Relaxed structures from a DFT study of these cases:
- an O vacancy with added NH near the interface of amorphous HfO2 on amorphous In2O3
- an O vacancy near the interface of amorphous HfO2 on amorphous In2O3

They can include metastable forms and reference structures, such as a clean host or a free molecule. Learned potentials proposed many of the starting structures, and made any amorphous part.

A periodic cell (HHf40In52NO157, charge +2, net moment 2 μB), relaxed in r2SCAN:
251
Lattice="11 0 0 0 11 0 0 0 26.2338" pbc="T T T"
Hf 7.722 8.147 0.195
Hf 5.591 5.474 0.293
O 9.526 7.175 0.273
O 5.83 9.484 0.264
O 10.955 4.584 0.402
In 1.801 5.678 0.504
O 3.892 6.429 0.516
In 9.82 0.241 0.645
O 1.043 0.845 0.577
O 7.709 0.901 0.755
O 2.69 3.678 0.991
O 2.762 9.672 1.122
In 4.294 8.288 1.344
In 5.701 0.356 1.386
In 0.728 2.913 1.399
O 3.755 1.278 1.591
O 6.493 7.196 1.611
O 8.656 9.377 1.645
O 9.878 2.003 1.916
In 10.725 8.328 1.857
In 7.891 2.864 2.016
O 1.487 7.202 2.04
O 5.576 4.604 2.079
In 2.096 0.155 2.447
O 6.072 2.022 2.657
In 4.177 3.078 2.67
O 0.94 4.713 2.897
O 0.184 10.171 3.055
O 8.17 4.683 3.157
O 5.591 10.188 3.244
O 1.318 1.942 3.306
In 7.467 9.223 3.293
In 6.319 6.026 3.429
O 4.28 7.465 3.36
In 10.107 5.373 3.565
In 2.358 6.421 3.724
O 9.989 7.48 3.704
In 10.257 1.46 3.949
O 8.22 1.974 4.086
O 3.481 4.516 4.135
O 7.08 7.63 4.469
O 2.652 10.559 4.512
In 6.308 0.949 4.577
O 4.303 1.999 4.649
In 1.569 3.59 4.625
In 4.222 9.046 4.803
O 10.392 3.457 4.886
In 0.754 9.563 5.006
O 7.863 10.412 4.96
O 2.23 8.039 5.209
In 8.133 3.711 5.29
O 6.311 5.058 5.382
O 1.279 5.595 5.51
In 8.871 7.577 5.577
O 10.694 0.471 5.716
O 9.163 5.553 5.653
In 4.745 3.7 5.811
In 3.174 0.869 6.131
O 6.663 2.435 6.217
O 5.078 10.695 6.167
O 1.829 2.586 6.445
O 10.32 8.877 6.469
O 4.574 7.908 6.632
In 8.97 10.567 6.67
In 10.746 4.855 6.818
In 2.586 6.72 6.906
In 5.961 6.327 7.136
O 4.104 5.191 7.201
O 7.521 7.891 7.164
In 0.297 1.625 7.541
O 4.19 2.319 7.495
O 9.768 3.149 7.64
O 1.851 10.921 7.626
In 5.679 9.353 7.821
In 6.009 1.387 7.894
O 1.453 5.014 8.105
O 7.396 10.77 8.118
O 10.102 0.119 8.422
O 1.55 7.692 8.419
In 2.894 3.626 8.488
O 9.782 6.031 8.454
In 0.411 9.389 8.537
O 7.158 5.162 8.604
O 4.668 10.9 9.033
In 8.168 7.263 9.08
O 5.947 7.747 9.158
O 1.465 2.174 9.369
In 8.981 4.029 9.379
In 2.648 0.377 9.612
In 0.587 6.187 9.564
O 6.463 2.254 9.732
O 9.62 8.805 9.663
In 8.645 10.906 10.001
O 3.986 4.321 10.08
In 6 4.281 10.112
O 1.421 9.913 10.413
O 10.623 4.582 10.535
O 9.34 1.949 10.626
In 5.438 0.792 10.891
O 6.691 10.129 10.987
In 0.389 2.747 11.151
O 7.904 7.384 11.207
In 5.73 8.139 11.182
O 7.837 4.352 11.282
O 3.699 7.374 11.293
O 3.506 1.195 11.383
O 0.659 7.066 11.433
N 5.848 5.782 11.79
In 9.815 8.279 11.753
O 1.912 4.251 11.91
In 3.665 5.358 11.947
In 2.083 8.592 11.884
O 9.08 10.312 12.018
In 8.411 2.681 12.436
O 6.667 1.286 12.553
O 0.91 1.514 12.83
In 7.791 5.956 12.811
In 0.295 5.42 12.851
O 10.244 3.657 13.015
In 2.935 2.429 13.076
O 4.608 3.682 13.076
H 6.225 1.805 13.246
O 5.909 8.615 13.208
O 0.274 9.021 13.233
In 7.274 10.197 13.25
O 9.614 6.815 13.335
O 3.212 9.122 13.525
In 10.446 10.914 13.471
O 9.232 1.525 14.029
O 7.182 3.362 14.139
O 4.057 6.069 14.152
O 1.616 3.842 14.418
O 3.696 1.087 14.561
O 6.856 5.932 14.638
O 8.861 9.343 14.626
Hf 0.115 2.606 14.69
O 0.858 6.412 14.651
Hf 5.447 4.321 14.836
Hf 4.549 8.112 14.755
In 2.302 10.489 14.792
O 6.906 0.32 15.094
Hf 10.53 7.984 15.119
O 0.525 0.517 15.219
Hf 2.473 5.496 15.534
Hf 7.967 2.193 15.67
O 9.641 3.601 15.684
O 1.261 8.838 15.673
O 6.25 8.409 15.804
O 3.665 3.869 15.937
O 3.909 9.773 16.046
Hf 4.938 0.643 16.191
O 5.937 2.598 16.273
O 9.285 6.522 16.256
O 3.385 7.199 16.317
Hf 7.202 6.822 16.487
Hf 8.114 10.044 16.481
O 9.153 0.803 16.599
O 0.859 2.444 16.686
O 5.731 5.37 16.734
O 10.077 9.335 16.889
Hf 9.411 4.728 17.318
O 1.775 5.059 17.362
Hf 2.291 8.528 17.385
O 6.289 10.726 17.449
Hf 0.103 0.737 17.454
O 8.052 3.216 17.533
O 3.655 1.169 17.603
Hf 2.584 3.113 17.66
O 7.865 8.365 17.759
O 1.549 10.398 17.885
Hf 6.259 3.989 18.034
O 0.698 7.478 18.103
O 7.691 5.616 18.261
O 4.42 3.418 18.563
O 10.639 4.459 18.795
Hf 9.954 8.61 18.819
O 8.511 10.371 18.812
O 1.516 1.653 18.986
O 10.085 1.569 19.054
Hf 6.591 9.685 19.116
O 3.215 9.038 19.183
Hf 2.947 0.147 19.386
Hf 1.237 5.825 19.368
O 5.865 7.845 19.37
O 2.147 3.886 19.629
O 3.178 6.258 19.566
O 9.076 7.194 19.906
O 4.992 10.743 19.888
Hf 0.253 2.923 20.145
O 6.146 4.473 20.092
Hf 7.164 6.407 20.227
O 10.536 9.905 20.234
Hf 8.949 0.598 20.434
Hf 4.106 3.666 20.53
Hf 4.049 7.665 20.506
O 7.22 1.798 20.597
O 0.525 7.418 20.62
O 3.684 1.699 20.792
O 7.2 10.238 21.051
O 0.31 4.905 21.184
O 1.958 10.735 21.21
O 8.451 5.127 21.291
O 9.594 2.482 21.358
Hf 5.636 0.779 21.534
O 5.494 6.649 21.51
Hf 0.869 9.088 21.72
Hf 7.472 3.484 21.838
Hf 9.925 6.52 21.831
O 1.105 2.454 21.994
O 3.209 4.72 21.984
O 7.812 7.587 21.991
O 2.805 8.055 22.037
O 5.389 2.85 22.153
O 9.341 0.111 22.375
O 10.03 8.515 22.625
O 4.273 10.916 22.725
Hf 2.484 1.052 22.82
Hf 8.06 9.549 22.875
Hf 1.335 4.434 23.018
O 6.479 4.778 23.204
O 0.672 6.457 23.196
Hf 10.245 1.77 23.296
Hf 6.499 6.8 23.375
O 6.799 0.323 23.516
O 8.23 2.79 23.534
Hf 4.459 4.387 23.61
O 6.175 8.83 23.643
O 0.827 0.585 23.832
O 3.002 2.816 23.809
O 1.176 9.034 23.807
O 9.233 6.274 23.889
O 10.777 3.639 24.006
O 4.579 6.422 23.979
Hf 2.641 7.307 23.998
O 2.503 5.224 24.515
Hf 5.038 10.303 24.531
Hf 10.483 7.867 24.671
O 8.597 9.01 24.786
O 3.146 0.42 24.864
O 3.538 8.902 24.932
O 9.359 1.115 25.032
Hf 7.43 1.76 25.094
In 9.389 4.715 25.287
O 6.919 6.552 25.407
O 4.976 3.866 25.506
Hf 1.778 10.087 25.543
O 5.481 1.127 25.579
O 1.286 7.382 25.595
In 3.528 2.24 25.867
O 7.813 3.615 26.19
O 10.877 9.506 26.231

A periodic cell (HHf40In52NO157), relaxed in r2SCAN:
251
Lattice="11 0 0 0 11 0 0 0 26.2338" pbc="T T T"
Hf 7.72 8.145 0.196
Hf 5.619 5.463 0.299
O 9.526 7.178 0.278
O 5.826 9.484 0.272
O 10.948 4.588 0.4
In 1.806 5.674 0.504
O 3.91 6.416 0.507
O 1.039 0.853 0.574
In 9.814 0.241 0.657
O 7.702 0.904 0.759
O 2.686 3.681 0.987
O 2.763 9.685 1.118
In 4.281 8.284 1.327
In 5.694 0.361 1.396
In 0.721 2.92 1.401
O 3.748 1.288 1.596
O 6.506 7.173 1.595
O 8.661 9.39 1.631
O 9.869 2.01 1.915
In 10.739 8.331 1.857
In 7.885 2.889 2.031
O 1.513 7.214 2.023
O 5.587 4.606 2.089
In 2.091 0.167 2.447
O 6.073 2.027 2.651
In 4.181 3.087 2.673
O 0.953 4.724 2.876
O 0.196 10.164 3.043
O 8.179 4.715 3.15
O 5.601 10.199 3.231
O 1.311 1.957 3.296
O 4.297 7.479 3.342
In 7.488 9.265 3.291
In 6.325 6.049 3.434
In 10.122 5.377 3.565
In 2.37 6.44 3.716
O 9.993 7.478 3.679
In 10.245 1.493 3.958
O 8.214 2.027 4.085
O 3.486 4.544 4.122
O 7.102 7.664 4.445
O 2.665 10.589 4.493
In 6.31 0.977 4.589
O 4.313 2.039 4.636
In 1.579 3.606 4.62
In 4.239 9.069 4.789
O 10.401 3.484 4.864
O 7.898 10.471 4.927
In 0.778 9.607 5.018
O 2.245 8.063 5.177
In 8.139 3.753 5.312
O 6.326 5.102 5.379
O 1.281 5.62 5.48
In 8.888 7.593 5.561
O 10.694 0.486 5.697
O 9.192 5.575 5.653
In 4.759 3.744 5.807
In 3.203 0.887 6.131
O 5.087 10.702 6.105
O 6.676 2.474 6.207
O 1.831 2.581 6.417
O 10.334 8.895 6.437
O 4.588 7.946 6.607
In 8.966 10.569 6.674
In 10.775 4.886 6.826
In 2.62 6.747 6.879
O 7.57 7.945 7.145
O 4.127 5.233 7.188
In 5.97 6.379 7.183
O 4.213 2.351 7.442
In 0.314 1.628 7.537
O 9.793 3.172 7.618
O 1.865 10.909 7.585
In 5.684 9.418 7.822
In 6.054 1.497 7.935
O 1.519 5.023 8.055
O 7.385 10.826 8.084
O 10.097 0.142 8.391
O 1.546 7.716 8.354
In 2.934 3.62 8.517
O 9.844 6.042 8.476
In 0.398 9.404 8.527
O 7.209 5.21 8.559
O 4.677 10.983 8.971
In 8.182 7.278 9.066
O 5.942 7.791 9.098
O 1.498 2.141 9.345
In 9.068 4.053 9.382
In 0.684 6.186 9.539
In 2.664 0.347 9.603
O 9.604 8.87 9.626
O 6.518 2.32 9.76
In 8.632 10.882 10.027
O 4.061 4.166 10.086
In 6.1 4.419 10.197
O 1.387 9.926 10.387
O 10.807 4.497 10.475
O 9.422 1.832 10.656
In 5.452 0.837 10.863
O 6.681 10.155 10.96
In 0.441 2.63 11.173
O 8.05 4.305 11.218
O 3.507 7.354 11.194
O 7.969 7.395 11.155
In 5.63 7.888 11.187
O 3.505 1.111 11.398
O 0.573 7.064 11.379
N 5.792 5.824 11.741
In 9.777 8.255 11.721
In 3.778 5.312 11.942
In 2.029 8.585 11.87
O 2.004 4.191 11.961
O 9.019 10.262 12.098
In 8.449 2.649 12.407
O 6.632 1.347 12.555
In 0.29 5.345 12.696
In 7.662 5.907 12.707
O 0.931 1.406 12.875
O 10.326 3.56 12.984
In 2.933 2.364 13.097
H 6.132 1.929 13.159
O 4.63 3.502 13.214
O 5.827 8.638 13.203
O 0.243 8.969 13.188
In 7.17 10.211 13.201
O 9.577 6.715 13.297
O 3.126 9.029 13.579
In 10.373 10.827 13.57
O 9.217 1.506 14.035
O 7.245 3.437 14.114
O 4.087 6.01 14.236
O 1.652 3.741 14.471
O 0.913 6.326 14.489
O 3.653 0.999 14.595
Hf 0.126 2.553 14.708
O 6.915 5.961 14.668
Hf 5.463 4.346 14.812
Hf 4.524 8.066 14.764
O 8.939 9.275 14.771
In 2.24 10.422 14.814
Hf 10.515 7.769 14.949
O 6.909 0.296 15.089
O 0.492 0.472 15.263
Hf 2.469 5.436 15.512
Hf 7.945 2.225 15.623
O 9.666 3.609 15.671
O 1.105 8.756 15.696
O 6.179 8.378 15.867
O 3.671 3.863 16.007
O 3.849 9.731 16.082
Hf 4.919 0.622 16.176
O 5.928 2.591 16.245
O 9.353 6.521 16.259
O 3.309 7.176 16.319
Hf 7.213 6.837 16.472
Hf 8.169 10.104 16.53
O 9.116 0.899 16.616
O 0.85 2.405 16.72
O 5.727 5.4 16.752
O 10.16 9.711 17.184
Hf 9.423 4.715 17.303
O 1.715 5.051 17.354
Hf 2.254 8.525 17.355
O 6.265 10.691 17.438
Hf 0.06 0.668 17.495
O 8.031 3.248 17.499
O 3.675 1.179 17.62
Hf 2.568 3.092 17.64
O 7.98 8.389 17.738
O 1.643 10.427 17.836
Hf 6.239 4.002 18.014
O 0.666 7.482 18.142
O 7.705 5.629 18.26
O 4.413 3.413 18.578
O 10.61 4.446 18.823
Hf 9.98 8.62 18.863
O 8.401 10.431 18.9
O 1.493 1.61 19.039
O 10.055 1.562 19.091
Hf 6.55 9.693 19.122
O 3.191 9.003 19.19
O 5.871 7.826 19.347
Hf 2.936 0.135 19.365
Hf 1.217 5.808 19.355
O 2.124 3.867 19.623
O 3.17 6.208 19.589
O 9.063 7.189 19.943
O 4.969 10.754 19.887
Hf 0.24 2.909 20.146
O 6.148 4.473 20.09
Hf 7.168 6.4 20.21
O 10.527 9.923 20.272
Hf 8.911 0.618 20.467
Hf 4.09 3.673 20.524
Hf 4.036 7.642 20.489
O 7.196 1.811 20.629
O 0.513 7.424 20.631
O 3.675 1.705 20.811
O 7.127 10.24 21.109
O 0.303 4.91 21.196
O 1.968 10.722 21.226
O 8.435 5.135 21.321
O 9.575 2.502 21.386
Hf 5.607 0.786 21.535
O 5.494 6.647 21.502
Hf 0.871 9.086 21.73
Hf 9.916 6.526 21.836
Hf 7.456 3.496 21.858
O 1.089 2.453 22.008
O 3.191 4.72 21.992
O 7.802 7.603 22.011
O 2.81 8.044 22.035
O 5.372 2.867 22.169
O 9.313 0.121 22.406
O 10.027 8.521 22.639
O 4.271 10.917 22.742
Hf 2.474 1.051 22.816
Hf 8.043 9.552 22.889
Hf 1.325 4.438 23.017
O 6.467 4.784 23.225
O 0.677 6.466 23.2
Hf 10.237 1.778 23.307
Hf 6.478 6.808 23.364
O 6.794 0.327 23.569
O 8.218 2.806 23.559
Hf 4.447 4.386 23.612
O 6.165 8.831 23.672
O 0.817 0.584 23.835
O 2.991 2.815 23.816
O 1.181 9.035 23.811
O 9.245 6.276 23.901
O 10.771 3.644 24.017
O 4.56 6.428 23.962
Hf 2.635 7.306 23.997
O 2.494 5.223 24.523
Hf 5.035 10.309 24.548
Hf 10.48 7.869 24.675
O 8.598 9.017 24.798
O 3.139 0.423 24.866
O 3.534 8.899 24.942
O 9.36 1.139 25.055
Hf 7.42 1.759 25.108
In 9.377 4.715 25.292
O 6.918 6.556 25.393
O 4.969 3.868 25.508
Hf 1.775 10.091 25.545
O 5.465 1.137 25.6
O 1.282 7.381 25.599
In 3.519 2.244 25.871
O 7.786 3.643 26.207
O 10.877 9.511 26.23

A periodic cell (HHf40In52NO157, charge +3, net moment 1 μB), relaxed in r2SCAN:
251
Lattice="11 0 0 0 11 0 0 0 26.2338" pbc="T T T"
Hf 7.709 8.126 0.201
Hf 5.631 5.429 0.301
O 9.515 7.152 0.263
O 5.802 9.455 0.274
O 10.946 4.569 0.411
In 1.807 5.65 0.479
O 3.914 6.373 0.493
In 9.789 0.224 0.646
O 1.014 0.826 0.571
O 7.682 0.892 0.749
O 2.675 3.655 0.985
O 2.734 9.662 1.111
In 4.235 8.247 1.298
In 5.675 0.327 1.39
In 0.71 2.889 1.395
O 3.734 1.257 1.59
O 6.508 7.132 1.584
O 8.646 9.362 1.637
In 10.739 8.296 1.841
O 9.855 1.984 1.921
In 7.869 2.849 2.022
O 1.52 7.18 2.011
O 5.577 4.558 2.082
In 2.076 0.135 2.446
O 6.056 1.989 2.657
In 4.165 3.051 2.671
O 0.938 4.694 2.904
O 0.187 10.124 3.049
O 8.158 4.67 3.16
O 1.291 1.915 3.299
O 4.282 7.434 3.328
In 7.457 9.23 3.285
O 5.572 10.175 3.268
In 6.274 6.024 3.414
In 10.099 5.33 3.566
In 2.348 6.384 3.71
O 10.025 7.437 3.688
In 10.234 1.45 3.963
O 8.204 1.974 4.091
O 3.471 4.495 4.13
O 7.09 7.614 4.431
O 2.655 10.527 4.508
In 6.304 0.942 4.576
In 1.563 3.559 4.618
O 4.288 1.98 4.651
In 4.215 9.021 4.771
O 10.377 3.439 4.903
O 7.876 10.413 4.941
In 0.755 9.527 4.998
O 2.231 7.999 5.189
In 8.087 3.725 5.27
O 6.268 5.051 5.345
O 1.27 5.561 5.527
In 8.884 7.552 5.522
O 10.694 0.433 5.712
O 9.156 5.53 5.684
In 4.722 3.674 5.816
In 3.163 0.851 6.12
O 6.631 2.444 6.209
O 5.093 10.723 6.2
O 1.824 2.535 6.407
O 10.328 8.829 6.468
O 4.572 7.904 6.603
In 8.981 10.522 6.659
In 10.755 4.789 6.822
In 2.57 6.695 6.893
In 5.942 6.317 7.081
O 7.518 7.908 7.093
O 4.091 5.174 7.199
In 0.333 1.566 7.536
O 4.171 2.309 7.543
O 1.862 10.874 7.618
O 9.845 3.096 7.717
In 5.983 1.308 7.844
In 5.719 9.322 7.791
O 1.481 4.976 8.136
O 7.424 10.737 8.088
O 10.12 0.05 8.438
O 1.559 7.665 8.433
O 7.162 5.191 8.479
O 9.811 5.933 8.497
In 2.982 3.674 8.57
In 0.409 9.349 8.553
In 8.173 7.203 8.95
O 5.983 7.738 9.146
O 4.702 10.814 9.081
O 1.566 2.154 9.33
In 9.068 3.986 9.439
In 2.717 0.339 9.576
O 6.474 2.174 9.65
In 0.608 6.162 9.575
O 9.597 8.671 9.707
In 6.107 4.208 9.985
In 8.64 10.864 9.995
O 4.152 4.549 10.094
O 1.426 9.929 10.404
O 10.728 4.537 10.63
O 9.448 1.878 10.661
In 5.515 0.799 10.946
O 6.729 10.04 10.889
In 0.46 2.647 11.053
O 7.801 4.218 11.122
O 8.056 6.969 11.124
In 5.497 8.311 11.09
O 3.541 1.226 11.347
O 3.645 7.364 11.314
O 0.664 7.056 11.453
N 6.914 6.689 11.745
In 9.807 8.215 11.807
O 2.041 4.176 11.853
In 2.034 8.624 11.892
In 3.744 5.401 11.996
O 9.094 10.234 11.989
In 8.268 2.606 12.349
O 6.757 1.202 12.526
In 0.471 5.377 12.791
H 7.076 6.654 12.764
O 0.854 1.641 12.854
In 3.006 2.465 13.025
O 4.682 3.782 13.034
O 10.034 3.923 13.187
O 5.789 8.778 13.16
In 7.243 10.277 13.22
O 0.268 9.072 13.251
O 9.63 6.906 13.44
O 3.161 9.185 13.498
In 10.37 10.956 13.471
O 9.234 1.628 14.023
O 4.053 6.13 14.125
O 7.303 3.53 14.213
In 8.693 5.216 14.208
O 1.56 3.943 14.363
O 3.646 1.159 14.562
O 6.8 6.011 14.637
O 8.859 9.461 14.605
Hf 0.099 2.662 14.691
O 0.855 6.457 14.651
Hf 4.522 8.2 14.719
Hf 5.425 4.361 14.836
In 2.273 10.56 14.768
Hf 10.556 8.075 15.083
O 6.904 0.361 15.151
O 0.489 0.563 15.203
Hf 2.46 5.554 15.55
Hf 7.912 2.148 15.665
O 9.604 3.71 15.722
O 1.278 8.906 15.659
O 6.232 8.474 15.773
O 3.625 3.901 15.893
O 3.899 9.828 16
Hf 4.918 0.668 16.174
O 5.9 2.641 16.222
O 9.124 6.401 16.158
O 3.379 7.25 16.306
Hf 7.069 6.872 16.547
Hf 8.098 10.054 16.483
O 9.153 0.824 16.598
O 0.827 2.502 16.654
O 5.66 5.381 16.763
O 10.04 9.274 16.86
Hf 9.316 4.717 17.448
O 1.775 5.086 17.368
Hf 2.258 8.551 17.383
Hf 0.095 0.788 17.45
O 6.259 10.748 17.464
O 3.631 1.18 17.589
O 8.001 3.186 17.556
Hf 2.562 3.141 17.656
O 7.846 8.367 17.748
O 1.489 10.412 17.902
Hf 6.21 3.99 18.049
O 0.672 7.48 18.074
O 7.632 5.618 18.294
O 4.388 3.411 18.559
O 10.633 4.468 18.821
Hf 9.947 8.625 18.837
O 8.506 10.376 18.794
O 1.505 1.692 18.951
O 10.075 1.589 19.055
O 3.202 9.074 19.147
Hf 6.575 9.695 19.116
O 5.846 7.845 19.322
Hf 2.933 0.168 19.384
Hf 1.23 5.845 19.373
O 3.154 6.308 19.55
O 2.137 3.909 19.629
O 9.037 7.215 19.892
O 4.971 10.725 19.912
O 6.099 4.479 20.1
Hf 0.247 2.933 20.165
Hf 7.123 6.421 20.262
O 10.505 9.929 20.25
Hf 8.939 0.601 20.436
Hf 4.087 3.658 20.541
Hf 4.027 7.714 20.487
O 7.202 1.801 20.597
O 0.481 7.446 20.589
O 3.666 1.696 20.787
O 7.201 10.236 21.044
O 0.298 4.915 21.186
O 1.93 10.75 21.195
O 8.441 5.119 21.257
O 9.581 2.482 21.363
O 5.459 6.704 21.495
Hf 5.63 0.774 21.552
Hf 0.846 9.102 21.723
Hf 7.455 3.487 21.839
Hf 9.903 6.521 21.83
O 1.097 2.463 21.993
O 3.193 4.721 21.977
O 7.795 7.569 22.001
O 2.773 8.08 22.014
O 5.37 2.841 22.161
O 9.317 0.119 22.382
O 10.007 8.517 22.62
O 4.248 10.914 22.726
Hf 2.466 1.054 22.822
Hf 8.048 9.552 22.879
Hf 1.318 4.436 23.019
O 6.446 4.805 23.156
O 0.676 6.473 23.167
Hf 10.22 1.775 23.309
Hf 6.448 6.823 23.382
O 6.775 0.335 23.507
O 8.204 2.806 23.542
Hf 4.438 4.388 23.608
O 6.15 8.849 23.626
O 0.802 0.589 23.825
O 2.983 2.816 23.805
O 1.154 9.041 23.803
O 9.252 6.26 23.882
O 4.537 6.432 23.945
O 10.762 3.643 24.009
Hf 2.611 7.311 23.979
O 2.486 5.221 24.511
Hf 5.009 10.299 24.533
Hf 10.467 7.863 24.666
O 8.572 8.995 24.783
O 3.121 0.42 24.859
O 3.515 8.895 24.932
O 9.33 1.122 25.038
Hf 7.4 1.767 25.099
In 9.378 4.723 25.305
O 6.91 6.54 25.379
O 4.982 3.844 25.485
Hf 1.749 10.092 25.543
O 5.46 1.108 25.584
O 1.268 7.366 25.584
In 3.52 2.233 25.864
O 7.777 3.635 26.201
O 10.851 9.491 26.223

A periodic cell (HHf40In52NO157, charge +4), relaxed in r2SCAN:
251
Lattice="11 0 0 0 11 0 0 0 26.2338" pbc="T T T"
O 10.891 9.505 0.013
Hf 7.729 8.16 0.219
Hf 5.563 5.488 0.285
O 9.531 7.176 0.286
O 5.836 9.482 0.268
O 10.957 4.593 0.462
O 3.876 6.451 0.527
In 9.829 0.237 0.622
O 1.076 0.842 0.562
In 1.795 5.701 0.59
O 7.729 0.886 0.743
O 2.719 3.688 0.984
O 2.789 9.689 1.116
In 5.726 0.35 1.385
In 0.773 2.895 1.374
In 4.302 8.296 1.379
O 3.789 1.286 1.591
O 6.503 7.222 1.648
O 8.667 9.36 1.685
O 9.922 1.99 1.878
In 10.73 8.348 1.884
In 7.935 2.832 1.997
O 5.582 4.605 2.059
O 1.513 7.272 2.087
In 2.137 0.161 2.442
O 6.103 2.026 2.65
In 4.198 3.079 2.682
O 1.042 4.782 2.91
O 8.223 4.649 3.127
O 0.205 10.208 3.085
O 1.384 1.96 3.286
In 7.461 9.153 3.325
O 5.613 10.174 3.259
In 6.433 5.962 3.396
O 4.274 7.479 3.381
In 10.153 5.345 3.536
O 10.031 7.457 3.728
In 2.375 6.441 3.774
In 10.324 1.41 3.894
O 8.28 1.906 4.056
O 3.522 4.503 4.179
In 6.359 0.937 4.537
O 7.125 7.549 4.518
O 2.695 10.551 4.506
In 1.593 3.6 4.638
O 4.353 1.978 4.664
O 10.439 3.437 4.769
In 4.237 9.044 4.807
In 0.807 9.568 5.02
O 7.86 10.357 4.987
In 8.248 3.631 5.283
O 6.367 4.987 5.334
O 2.258 8.039 5.295
O 1.338 5.578 5.591
In 8.968 7.539 5.602
O 10.74 0.467 5.703
O 9.2 5.502 5.653
In 4.779 3.691 5.818
In 3.206 0.867 6.117
O 6.721 2.42 6.185
O 5.127 10.717 6.209
O 1.88 2.584 6.46
O 10.381 8.887 6.493
O 4.634 7.911 6.626
In 9.019 10.572 6.646
In 10.768 4.918 6.902
In 6.063 6.35 6.927
In 2.626 6.715 6.994
O 7.581 7.857 7.161
O 4.227 5.196 7.29
In 0.355 1.575 7.505
O 4.238 2.328 7.527
O 9.755 3.078 7.453
O 1.897 10.894 7.607
In 6.025 1.296 7.766
In 5.775 9.316 7.791
O 7.45 10.749 8.107
O 1.507 4.991 8.176
O 10.064 6.42 8.266
O 10.158 0.083 8.427
In 2.916 3.588 8.496
O 7.316 5.143 8.544
In 0.359 9.236 8.542
O 1.697 7.662 8.612
In 8.274 7.134 9.049
O 4.726 10.907 9.033
In 8.719 3.498 9.204
O 6.057 7.756 9.175
O 1.471 2.171 9.387
O 6.634 2.383 9.52
In 2.652 0.331 9.567
In 0.602 6.05 9.699
O 9.514 8.813 9.745
In 5.972 4.392 9.903
In 8.703 10.858 9.989
O 4.025 4.241 10.206
O 10.227 4.465 10.212
O 1.32 9.977 10.406
O 9.223 1.905 10.649
In 5.518 0.937 10.753
O 3.425 7.702 10.788
O 6.784 10.304 10.977
In 0.293 2.88 11.079
In 6.065 8.325 11.133
O 3.564 1.145 11.32
N 4.259 6.94 11.281
O 7.852 7.189 11.284
O 7.317 4.403 11.507
O 1.566 4.711 11.467
O 0.441 7.162 11.465
In 9.627 8.277 11.844
In 1.766 8.739 11.959
In 3.488 5.013 12.137
O 9.042 10.332 12.081
In 8.315 2.781 12.421
O 6.549 1.46 12.546
O 0.877 1.62 12.74
O 10.163 3.768 12.921
In 0.209 5.544 12.951
In 7.75 5.823 12.993
H 5.954 2.028 13.072
In 2.946 2.1 13.091
O 4.54 3.473 13.145
O 5.84 8.8 13.139
O 0.17 9.037 13.34
In 7.223 10.36 13.299
O 9.495 6.841 13.454
O 3.132 8.907 13.47
In 10.334 10.928 13.579
O 9.212 1.641 13.992
O 1.635 3.923 14.146
O 3.903 5.971 14.057
O 7.261 3.661 14.236
O 6.411 6.211 14.51
O 3.703 0.897 14.557
Hf 0.134 2.67 14.615
Hf 4.632 8.022 14.711
O 8.843 9.44 14.652
O 0.732 6.391 14.786
In 2.295 10.335 14.821
Hf 5.357 4.321 14.897
O 6.92 0.403 15.116
O 0.579 0.556 15.138
Hf 10.452 8.021 15.212
Hf 2.401 5.503 15.55
Hf 7.978 2.249 15.663
O 9.7 3.647 15.682
O 1.243 8.793 15.724
O 6.294 8.508 15.761
O 3.589 3.856 15.916
O 3.937 9.686 16.024
Hf 4.944 0.601 16.224
O 5.92 2.607 16.23
O 9.139 6.517 16.208
O 3.412 7.153 16.261
Hf 7.146 6.884 16.535
Hf 8.105 10.081 16.529
O 9.194 0.838 16.556
O 0.928 2.477 16.577
O 5.751 5.335 16.719
O 10.027 9.265 16.903
Hf 9.388 4.753 17.327
Hf 0.15 0.803 17.433
O 1.764 5.059 17.378
Hf 2.33 8.492 17.411
O 8.063 3.22 17.521
O 6.292 10.75 17.476
O 3.658 1.157 17.596
Hf 2.588 3.123 17.686
O 7.788 8.376 17.768
O 1.528 10.381 17.867
Hf 6.277 3.985 18.071
O 0.699 7.469 18.089
O 7.667 5.627 18.277
O 4.427 3.429 18.551
O 10.631 4.471 18.78
O 8.526 10.372 18.793
O 1.52 1.68 18.932
Hf 10.011 8.622 18.893
O 10.105 1.577 19.03
Hf 6.593 9.681 19.149
O 3.219 9.059 19.18
Hf 2.949 0.145 19.404
Hf 1.227 5.836 19.387
O 5.845 7.848 19.377
O 3.153 6.326 19.519
O 2.154 3.902 19.637
O 9.045 7.239 19.908
O 4.991 10.734 19.903
O 6.135 4.483 20.1
Hf 0.251 2.942 20.152
Hf 7.148 6.423 20.267
O 10.539 9.948 20.274
Hf 8.96 0.607 20.427
Hf 4.113 3.653 20.541
Hf 4.04 7.679 20.53
O 7.221 1.806 20.578
O 0.481 7.47 20.591
O 3.677 1.696 20.782
O 7.223 10.237 21.047
O 0.31 4.926 21.171
O 1.959 10.74 21.202
O 9.599 2.49 21.339
O 8.461 5.132 21.274
O 5.482 6.676 21.53
Hf 5.655 0.776 21.555
Hf 7.478 3.49 21.836
Hf 0.873 9.104 21.762
Hf 9.912 6.536 21.853
O 1.11 2.47 21.983
O 3.223 4.737 21.963
O 7.816 7.579 22.01
O 2.78 8.056 22.046
O 5.393 2.845 22.148
O 9.333 0.132 22.373
O 10.025 8.529 22.642
O 4.27 10.915 22.72
Hf 2.496 1.067 22.822
Hf 8.069 9.563 22.893
Hf 1.341 4.447 23.021
O 6.48 4.793 23.178
O 0.672 6.468 23.18
Hf 10.251 1.78 23.292
Hf 6.507 6.809 23.413
O 6.794 0.333 23.49
O 8.237 2.788 23.517
Hf 4.46 4.401 23.606
O 6.181 8.841 23.641
O 0.831 0.583 23.808
O 3.01 2.828 23.797
O 1.173 9.03 23.838
O 9.235 6.279 23.903
O 10.789 3.65 24.016
O 4.592 6.429 24.013
Hf 2.637 7.305 24.027
O 2.516 5.226 24.498
Hf 5.038 10.303 24.534
Hf 10.483 7.873 24.696
O 8.599 9.024 24.805
O 3.155 0.439 24.856
O 3.538 8.913 24.931
O 9.367 1.113 25.015
Hf 7.442 1.771 25.09
In 9.416 4.732 25.318
O 6.923 6.558 25.435
O 4.999 3.87 25.492
O 5.5 1.125 25.575
O 1.276 7.345 25.608
Hf 1.794 10.109 25.554
In 3.56 2.249 25.865
O 7.849 3.595 26.178
